Relaxed point defects in Pt3Ge2 (Pnma)

Each is one defect in a periodic cell, named by the atoms that it adds and removes. Nearby atoms may have rearranged, and its site needn't be the most stable one. Unless it was free, the lattice is the bulk crystal's, which may come from another functional.

One interstitial C atom (CGe32Pt48), relaxed in r2SCAN with the lattice free:
81
Lattice="-0.0323 7.5979 6.9312 12.2961 -0.0496 -6.9339 24.5262 15.104 -13.8758" pbc="T T T"
Ge 30.579 13.221 -16.481
Ge 27.571 11.076 -14.751
Ge 27.585 15.261 -14.762
Ge 30.772 16.979 -14.737
Pt 28.006 13.16 -13.242
Ge 24.63 9.362 -12.993
Pt 25.641 11.698 -13.006
Pt 25.649 14.573 -13.008
Pt 29.571 15.513 -13.018
Pt 29.578 18.43 -13.014
Pt 27.211 16.956 -12.815
Pt 21.053 9.43 -11.406
Pt 23.433 10.843 -11.283
Ge 27.661 14.876 -11.276
Ge 27.649 19.064 -11.297
Pt 31.758 22.219 -11.321
Ge 24.466 13.148 -11.236
Pt 23.461 15.48 -11.239
Pt 21.876 13.182 -11.072
Pt 27.202 16.972 -9.767
Pt 17.285 10.876 -9.553
Ge 21.36 15.315 -9.588
Ge 24.643 16.993 -9.588
Pt 25.612 19.308 -9.611
Ge 18.314 5.67 -9.503
Pt 17.322 7.985 -9.524
Ge 21.494 11.11 -9.482
Pt 25.668 14.634 -9.536
Pt 27.993 20.77 -9.363
Pt 21.914 13.256 -8.131
Pt 19.484 11.738 -7.939
Pt 23.441 15.566 -7.868
Ge 24.453 20.755 -7.856
Ge 15.344 3.526 -7.801
Ge 15.299 7.708 -7.808
Ge 18.517 9.419 -7.773
Pt 19.491 14.692 -7.776
Pt 23.425 18.439 -7.811
Pt 21.042 17.034 -7.674
Pt 15.777 5.629 -6.296
Ge 12.478 1.736 -6.053
Pt 13.428 4.165 -6.074
Pt 13.347 7.063 -6.067
Pt 17.304 7.965 -6.078
Pt 17.283 10.894 -6.069
Ge 21.08 12.162 -6.073
Ge 18.24 13.207 -6.109
Ge 21.57 15.072 -6.085
Ge 21.43 19.092 -6.079
Pt 14.913 9.404 -5.885
Pt 8.837 1.796 -4.625
Pt 11.224 3.265 -4.447
Ge 15.387 7.329 -4.356
Pt 19.468 14.673 -4.391
Ge 18.455 17.02 -4.354
Ge 12.167 5.636 -4.333
Pt 11.148 8 -4.295
Ge 15.347 11.499 -4.348
Pt 19.461 19.375 -4.294
Pt 9.629 5.696 -3.998
Pt 14.937 9.421 -2.833
Ge 9.236 3.553 -2.666
Pt 5.057 0.433 -2.61
Pt 5.023 3.321 -2.589
Pt 13.407 7.081 -2.63
Ge 9.102 7.765 -2.568
Ge 12.38 9.44 -2.617
Pt 13.345 11.753 -2.542
Pt 15.728 13.216 -2.422
Pt 9.633 5.632 -1.062
Pt 7.253 4.217 -0.936
Pt 11.225 7.944 -0.92
Ge 12.155 13.241 -0.883
Pt 7.253 7.126 -0.836
Pt 11.198 10.857 -0.771
Pt 8.825 9.39 -0.576
Ge 6.047 5.639 0.838
Ge 9.317 7.26 0.864
C 9.829 10.631 0.858
Ge 6.204 9.465 2.559
Pt 7.174 11.797 2.72

One interstitial N atom (Ge32NPt48), relaxed in r2SCAN with the lattice free:
81
Lattice="-0.01 7.6091 6.9195 -12.3311 0 -6.9015 24.6621 -15.2182 13.803" pbc="T T T"
Ge -9.21 -0.151 -4.36
Pt -9.663 1.901 -2.795
Ge -6.24 -1.8 -2.589
Pt -7.259 0.486 -2.602
Pt -2.652 -1.89 -1.08
Pt -5.044 -0.416 -0.84
Ge -6.074 1.901 -0.83
Ge -9.309 3.562 -0.824
Pt -8.851 5.699 0.669
Ge 0.077 -5.708 0.884
Pt 1.083 -3.356 0.856
Pt 1.084 -0.452 0.875
Ge -3.026 -0.207 0.852
Pt -7.291 3.346 0.929
Pt -3.457 1.901 2.383
Ge 3.072 -7.844 2.571
Ge 3.072 -3.571 2.571
Ge -0.124 -1.905 2.607
Pt -1.128 0.433 2.583
Pt -1.128 3.369 2.583
Pt -5.068 4.298 2.566
Pt 2.671 -5.708 4.116
Ge 6.091 -9.616 4.313
Pt 4.85 -7.48 4.326
N 5.83 -5.708 4.277
Pt 4.85 -3.935 4.326
Pt 1.139 -3.367 4.299
Pt 1.046 -0.423 4.308
Ge 0.069 1.901 4.296
Ge -3.131 3.622 4.314
Pt 3.39 -1.735 4.516
Pt 9.679 -9.526 5.821
Pt 7.289 -8.099 6.035
Pt 7.289 -3.317 6.035
Pt -1.118 0.45 6.048
Pt -1.118 3.352 6.048
Ge -0.098 5.701 6.027
Ge 6.453 -5.708 6.066
Ge 2.966 -3.93 6.056
Ge 3.022 0.24 6.078
Pt 8.888 -5.708 6.245
Pt 5.039 -4.268 7.641
Pt 3.48 -1.897 7.571
Ge 6.031 -1.902 7.732
Ge 12.405 -13.317 7.774
Pt 13.415 -10.964 7.777
Pt 13.414 -8.06 7.758
Ge 9.301 -7.817 7.765
Ge 9.301 -3.599 7.765
Pt 5.04 0.457 7.83
Pt 2.65 1.901 8.013
Pt 8.826 -5.708 9.288
Ge 15.452 -11.265 9.443
Pt 7.255 -3.38 9.436
Ge 6.433 1.901 9.411
Ge 12.207 -9.511 9.508
Pt 11.209 -7.164 9.506
Pt 11.209 -4.252 9.506
Pt 7.263 -0.496 9.467
Pt 9.65 -1.919 9.724
Pt 17.403 -11.902 11.201
Pt 13.377 -10.993 11.209
Pt 13.47 -8.049 11.2
Ge 12.429 -5.708 11.198
Ge 9.182 -4.009 11.221
Ge 9.2 0.18 11.216
Pt 15.721 -9.681 11.418
Pt 11.237 -7.159 12.92
Pt 11.237 -4.257 12.92
Ge 12.233 -1.899 12.929
Pt 19.618 -11 12.963
Ge 15.298 -7.486 12.958
Pt 21.195 -13.317 13.152
Pt 17.37 -7.148 14.543
Ge 18.362 -9.514 14.634
Ge 21.636 -11.209 14.656
Pt 14.977 -5.708 14.855
Pt 19.586 -8.036 16.338
Ge 18.549 -5.708 16.334
Pt 21.981 -9.497 16.626
Ge 21.513 -7.407 18.122

One interstitial Li atom (Ge32LiPt48), relaxed in r2SCAN with the lattice free:
81
Lattice="0.0004 7.5586 6.9757 12.2925 0 -6.9749 24.585 15.1172 -13.9499" pbc="T T T"
Ge 30.647 13.248 -16.608
Ge 27.641 11.164 -14.833
Ge 27.641 15.332 -14.833
Ge 30.822 17.024 -14.803
Pt 28.029 13.248 -13.401
Ge 24.666 9.462 -13.065
Pt 25.667 11.804 -13.09
Pt 25.667 14.692 -13.09
Pt 29.626 15.538 -13.081
Pt 29.62 18.457 -13.066
Pt 27.244 17.029 -12.902
Pt 21.096 9.451 -11.534
Pt 31.837 19.354 -11.355
Pt 31.837 22.259 -11.355
Pt 23.482 10.916 -11.334
Ge 24.5 13.248 -11.311
Ge 27.595 15.002 -11.345
Pt 23.482 15.58 -11.334
Ge 27.691 19.108 -11.346
Pt 21.925 13.248 -11.109
Pt 27.266 17.031 -9.809
Pt 17.357 7.995 -9.587
Pt 17.351 10.888 -9.616
Ge 21.508 11.154 -9.611
Pt 25.69 14.705 -9.575
Ge 21.508 15.342 -9.611
Ge 24.69 17.037 -9.615
Pt 25.713 19.362 -9.595
Ge 18.476 5.689 -9.396
Pt 28.092 20.807 -9.429
Pt 19.583 11.766 -7.957
Pt 21.943 13.248 -8.047
Pt 19.583 14.73 -7.957
Ge 15.347 3.604 -7.857
Ge 15.347 7.774 -7.857
Pt 23.496 15.591 -7.854
Pt 23.501 18.468 -7.865
Ge 24.506 20.807 -7.883
Ge 18.53 9.472 -7.828
Pt 21.138 17.03 -7.62
Pt 15.776 5.689 -6.313
Ge 18.464 13.248 -6.324
Ge 12.373 1.917 -6.09
Pt 13.395 4.253 -6.106
Pt 13.395 7.126 -6.106
Pt 17.328 8.039 -6.092
Pt 17.333 10.958 -6.106
Ge 21.553 14.947 -6.108
Ge 21.598 19.099 -6.087
Pt 14.952 9.467 -5.927
Pt 8.803 1.928 -4.559
Pt 11.188 3.363 -4.363
Ge 15.398 7.388 -4.371
Pt 11.188 8.015 -4.363
Ge 15.303 11.494 -4.37
Pt 19.535 11.836 -4.367
Li 17.152 13.248 -4.375
Pt 19.535 14.66 -4.367
Ge 18.527 16.999 -4.385
Ge 12.204 5.689 -4.344
Pt 9.627 5.689 -4.137
Pt 14.974 9.465 -2.835
Pt 5.058 0.491 -2.641
Pt 5.064 3.384 -2.612
Ge 9.175 3.615 -2.613
Pt 13.421 7.134 -2.62
Ge 9.175 7.764 -2.613
Ge 12.397 9.459 -2.64
Pt 13.397 11.791 -2.6
Pt 15.755 13.248 -2.338
Pt 9.651 5.689 -1.066
Pt 11.208 8.028 -0.891
Pt 11.204 10.905 -0.879
Ge 12.209 13.248 -0.882
Pt 7.291 4.212 -0.779
Pt 7.291 7.167 -0.779
Pt 8.846 9.466 -0.645
Ge 6.036 5.689 0.889
Ge 9.305 7.397 0.888
Ge 9.261 11.549 0.867
Ge 6.235 9.497 2.59

One interstitial B atom (BGe32Pt48), relaxed in r2SCAN with the lattice free:
81
Lattice="-0.0198 7.5841 6.944 12.3147 -0.0324 -6.9433 24.5868 15.1071 -13.8908" pbc="T T T"
Ge 30.678 13.188 -16.472
Ge 27.686 11.12 -14.757
Ge 27.58 15.184 -14.754
Ge 30.901 16.991 -14.727
Pt 28.094 13.193 -13.191
Ge 24.684 9.445 -12.991
Pt 25.71 11.767 -13.025
Pt 25.694 14.653 -12.986
Pt 29.652 15.53 -13.041
Pt 29.68 18.463 -12.897
Pt 27.24 16.966 -12.724
Pt 21.126 9.425 -11.469
Pt 23.496 10.891 -11.264
Ge 24.48 13.218 -11.273
Ge 27.748 14.903 -11.259
Pt 23.47 15.558 -11.284
Ge 27.676 19.085 -11.306
Pt 31.836 22.207 -11.28
Pt 21.92 13.224 -11.065
Pt 27.268 17.002 -9.758
Pt 17.424 3.309 -9.671
Pt 17.355 10.873 -9.58
Pt 25.68 14.702 -9.574
Ge 24.681 17.029 -9.575
Ge 18.398 5.638 -9.526
Pt 17.361 7.971 -9.536
Ge 21.483 11.131 -9.535
Ge 21.473 15.317 -9.548
Pt 25.714 19.342 -9.541
Pt 28.095 20.779 -9.387
Pt 21.903 13.23 -8.012
B 14.539 4.667 -7.81
Ge 15.324 7.815 -7.814
Ge 18.542 9.441 -7.787
Pt 19.545 11.758 -7.809
Pt 19.552 14.679 -7.815
Pt 23.483 15.599 -7.807
Pt 23.499 18.481 -7.82
Ge 24.511 20.819 -7.832
Pt 21.129 17.025 -7.582
Pt 15.751 5.676 -6.341
Pt 13.358 4.236 -6.111
Pt 17.344 7.958 -6.084
Ge 18.349 13.221 -6.094
Ge 21.537 14.928 -6.063
Ge 21.553 19.106 -6.075
Ge 12.396 1.865 -6.047
Pt 13.365 7.136 -6.042
Pt 17.335 10.885 -6.032
Pt 14.954 9.449 -5.885
Pt 8.834 1.873 -4.534
Pt 11.205 3.339 -4.354
Ge 15.454 7.348 -4.364
Pt 19.576 11.77 -4.368
Ge 12.187 5.665 -4.299
Pt 11.175 8.004 -4.338
Ge 15.378 11.536 -4.321
Pt 19.541 14.653 -4.338
Ge 18.554 16.975 -4.329
Pt 19.554 19.352 -4.314
Pt 9.627 5.67 -4.115
Pt 14.968 9.416 -2.924
Pt 5.085 0.438 -2.572
Ge 9.2 3.591 -2.593
Pt 13.426 7.114 -2.629
Ge 9.198 7.758 -2.588
Ge 12.393 9.445 -2.628
Pt 13.353 11.809 -2.564
Pt 15.749 13.258 -2.349
Pt 9.659 5.679 -1.061
Ge 3.491 3.033 -0.874
Pt 7.277 4.197 -0.869
Pt 7.268 7.125 -0.872
Pt 11.224 8.02 -0.862
Pt 11.172 10.915 -0.87
Ge 12.098 13.312 -0.888
Pt 8.811 9.456 -0.644
Ge 6.075 5.674 0.849
Ge 9.271 7.376 0.869
Ge 9.247 11.545 0.867
Ge 6.262 9.42 2.553

One interstitial F atom (FGe32Pt48), relaxed in r2SCAN with the lattice free:
81
Lattice="0.0023 7.5846 7.0147 12.2406 0.0046 -7.0156 24.4812 15.1877 -14.0411" pbc="T T T"
Pt 29.472 10.987 -16.659
F 32.844 15.868 -16.674
Ge 30.542 13.358 -16.632
Ge 27.494 11.246 -14.908
Ge 27.511 15.382 -14.905
Ge 30.672 17.068 -14.855
Pt 27.941 13.3 -13.326
Pt 25.586 11.838 -13.183
Pt 25.59 14.758 -13.187
Pt 29.497 18.537 -13.155
Ge 24.56 9.545 -13.097
Pt 29.445 15.654 -13.081
Pt 27.116 17.109 -12.93
Pt 21.811 13.33 -11.656
Ge 24.429 13.286 -11.456
Pt 23.377 15.649 -11.514
Ge 27.528 15.019 -11.373
Ge 27.576 19.19 -11.386
Pt 23.358 10.972 -11.345
Pt 20.98 9.464 -11.181
Pt 27.097 17.108 -9.815
Pt 25.545 14.755 -9.651
Ge 24.534 17.078 -9.665
Pt 25.581 19.462 -9.66
Ge 18.206 5.691 -9.615
Pt 17.21 8.06 -9.634
Ge 21.437 11.539 -9.64
Ge 22.049 14.703 -9.646
Pt 27.954 20.913 -9.431
Ge 15.262 3.617 -7.882
Ge 15.204 7.784 -7.898
Ge 18.439 9.503 -7.933
Pt 19.469 11.806 -7.915
Pt 23.398 18.535 -7.948
Ge 24.395 20.885 -7.89
Pt 23.396 15.652 -7.782
Pt 21.827 13.32 -7.653
Pt 19.336 14.662 -7.685
Pt 20.993 17.181 -7.673
Pt 15.699 5.707 -6.318
Pt 17.207 8.063 -6.23
Ge 12.327 1.954 -6.137
Pt 13.349 4.253 -6.109
Pt 13.35 7.165 -6.092
Pt 17.245 10.942 -6.146
Ge 18.244 13.246 -6.062
Ge 21.353 15.306 -6.086
Ge 21.392 18.87 -6.037
Pt 14.872 9.504 -5.894
Pt 8.728 2.012 -4.595
Pt 9.557 5.689 -4.585
Ge 12.129 5.701 -4.387
Ge 15.363 7.43 -4.366
Pt 11.114 8.04 -4.385
Ge 15.332 11.567 -4.372
Pt 11.136 3.364 -4.316
Pt 19.415 14.724 -4.32
Ge 18.418 17.083 -4.342
Pt 19.462 19.392 -4.339
Pt 14.866 9.487 -2.8
Pt 5.034 0.468 -2.625
Pt 4.985 3.309 -2.626
Ge 9.214 3.955 -2.621
Pt 13.323 7.146 -2.637
Ge 9.233 7.367 -2.623
Ge 12.31 9.48 -2.639
Pt 13.324 11.861 -2.629
Pt 15.697 13.281 -2.411
Pt 8.758 9.463 -1.103
Pt 7.203 4.245 -0.957
Pt 7.198 7.145 -0.921
Pt 11.138 8.048 -0.852
Pt 11.144 10.951 -0.91
Ge 12.207 13.283 -0.816
Pt 9.58 5.688 -0.679
Ge 6.004 5.654 0.78
Ge 9.106 7.719 0.839
Ge 9.166 11.274 0.782
Pt 7.06 7.043 2.447
Ge 6.17 9.466 2.575
Pt 7.178 11.848 2.728

One interstitial Zn atom (Ge32Pt48Zn), relaxed in r2SCAN with the lattice free:
81
Lattice="0.0024 7.5626 7.0251 12.2666 0 -7.0209 24.5333 15.1253 -14.0417" pbc="T T T"
Ge 30.562 13.235 -16.646
Ge 27.555 11.155 -14.934
Ge 27.555 15.315 -14.934
Ge 30.741 17.022 -14.913
Pt 27.991 13.235 -13.422
Ge 24.564 9.489 -13.18
Pt 25.609 11.785 -13.151
Pt 25.609 14.684 -13.151
Pt 29.546 15.566 -13.174
Pt 29.55 18.48 -13.193
Pt 27.164 17.008 -12.989
Pt 21.04 9.472 -11.657
Ge 27.67 19.085 -11.452
Pt 23.44 10.91 -11.366
Ge 27.633 14.942 -11.436
Pt 23.44 15.559 -11.366
Pt 31.739 19.363 -11.375
Pt 31.739 22.232 -11.375
Ge 24.476 13.235 -11.257
Pt 21.864 13.235 -10.825
Pt 27.202 17.016 -9.88
Pt 25.673 19.336 -9.795
Ge 18.281 5.672 -9.7
Pt 17.288 8.017 -9.668
Pt 17.295 10.887 -9.652
Ge 24.619 17.014 -9.698
Ge 21.412 11.107 -9.632
Pt 25.654 14.702 -9.61
Ge 21.412 15.362 -9.632
Pt 28.023 20.797 -9.494
Pt 23.451 18.528 -8.069
Pt 21.882 13.235 -7.986
Ge 24.711 20.797 -8.037
Ge 15.291 3.596 -7.905
Ge 15.291 7.748 -7.905
Ge 18.474 9.447 -7.893
Pt 19.503 11.771 -7.919
Pt 19.503 14.698 -7.919
Pt 23.439 15.605 -7.901
Pt 21.074 17.04 -7.701
Pt 15.719 5.672 -6.394
Pt 22.899 20.797 -6.321
Ge 12.298 1.855 -6.16
Pt 13.346 4.214 -6.156
Pt 13.346 7.13 -6.156
Pt 17.283 7.99 -6.172
Pt 17.28 10.904 -6.154
Ge 18.3 13.235 -6.188
Ge 21.458 14.948 -6.144
Ge 21.251 19.016 -6.149
Pt 14.897 9.461 -5.969
Pt 8.773 1.872 -4.636
Pt 11.146 3.331 -4.439
Ge 12.144 5.672 -4.446
Ge 15.403 7.385 -4.432
Pt 11.146 8.013 -4.439
Ge 15.367 11.527 -4.415
Pt 19.477 11.785 -4.41
Pt 19.477 14.684 -4.41
Ge 18.446 17.023 -4.422
Pt 9.592 5.672 -4.199
Pt 14.936 9.453 -2.859
Pt 13.406 7.133 -2.774
Ge 9.151 3.451 -2.724
Ge 9.151 7.893 -2.724
Ge 12.352 9.455 -2.677
Pt 5.029 0.457 -2.632
Pt 5.022 3.327 -2.647
Pt 13.387 11.767 -2.589
Pt 15.739 13.235 -2.463
Zn 9.425 5.672 -1.52
Pt 7.257 4.244 -0.967
Pt 7.257 7.1 -0.967
Pt 11.185 7.941 -1.048
Pt 11.172 10.864 -0.88
Ge 12.18 13.235 -0.866
Pt 8.808 9.429 -0.681
Ge 6.056 5.672 0.826
Ge 8.984 7.453 0.872
Ge 9.191 11.521 0.877
Ge 6.179 9.447 2.599

One interstitial Co atom (CoGe32Pt48, net moment 1.8 μB), relaxed in r2SCAN with the lattice free:
81
Lattice="-0.0001 7.5773 7.0001 12.2792 0 -7.0004 24.5583 15.1547 -14.0007" pbc="T T T"
Ge 30.595 13.256 -16.614
Ge 27.572 11.17 -14.891
Ge 27.572 15.341 -14.891
Ge 30.779 17.063 -14.915
Pt 28.035 13.256 -13.311
Pt 29.581 15.614 -13.186
Ge 24.68 9.467 -13.108
Pt 25.681 11.804 -13.121
Pt 25.681 14.707 -13.121
Pt 29.58 18.476 -13.108
Pt 27.222 17.044 -12.906
Pt 21.895 13.256 -11.526
Pt 23.448 10.915 -11.399
Ge 24.461 13.256 -11.394
Ge 27.662 14.97 -11.375
Pt 23.448 15.597 -11.399
Ge 27.648 19.122 -11.361
Pt 31.779 19.389 -11.37
Pt 31.779 22.277 -11.37
Pt 21.051 9.482 -11.205
Pt 27.195 17.04 -9.821
Pt 17.301 3.365 -9.646
Ge 18.257 5.678 -9.603
Pt 17.301 7.991 -9.646
Pt 17.295 10.909 -9.636
Ge 21.525 11.536 -9.636
Pt 25.635 14.702 -9.641
Ge 21.525 14.975 -9.636
Ge 24.632 17.041 -9.649
Pt 25.643 19.391 -9.637
Pt 28.037 20.833 -9.4
Pt 21.066 17.024 -8.07
Ge 15.315 3.596 -7.877
Ge 15.315 7.76 -7.877
Ge 18.5 9.448 -7.915
Pt 19.522 11.805 -7.895
Pt 19.522 14.706 -7.895
Pt 23.473 15.607 -7.857
Pt 21.916 13.256 -7.771
Pt 23.492 18.497 -7.837
Ge 24.492 20.833 -7.843
Pt 15.749 5.678 -6.303
Pt 17.302 10.897 -6.186
Ge 18.29 13.256 -6.209
Ge 12.401 1.889 -6.108
Pt 13.397 4.226 -6.138
Pt 13.397 7.131 -6.138
Pt 17.301 8.035 -6.108
Ge 21.427 15.348 -6.147
Ge 21.424 18.748 -6.118
Pt 14.943 9.467 -5.906
Pt 9.645 5.678 -4.841
Pt 19.473 11.821 -4.509
Pt 19.473 14.691 -4.509
Pt 11.191 3.355 -4.422
Ge 12.189 5.678 -4.421
Ge 15.369 7.389 -4.361
Pt 11.191 8.002 -4.422
Ge 15.383 11.541 -4.375
Ge 18.481 17.027 -4.367
Pt 8.772 1.875 -4.205
Pt 14.916 9.472 -2.821
Pt 5.015 0.448 -2.635
Ge 9.473 3.694 -2.621
Co 8.349 5.678 -2.648
Pt 13.364 7.12 -2.636
Ge 9.473 7.662 -2.621
Ge 12.352 9.471 -2.649
Pt 13.356 11.809 -2.64
Pt 15.71 13.256 -2.395
Pt 8.786 9.487 -1.07
Pt 11.193 10.904 -0.856
Ge 12.203 13.256 -0.873
Pt 7.214 4.234 -0.764
Pt 7.214 7.122 -0.764
Pt 11.213 8.014 -0.837
Pt 9.669 5.678 -0.455
Ge 6.009 5.678 0.906
Ge 9.145 7.763 0.882
Ge 9.148 11.163 0.853
Ge 6.202 9.484 2.634
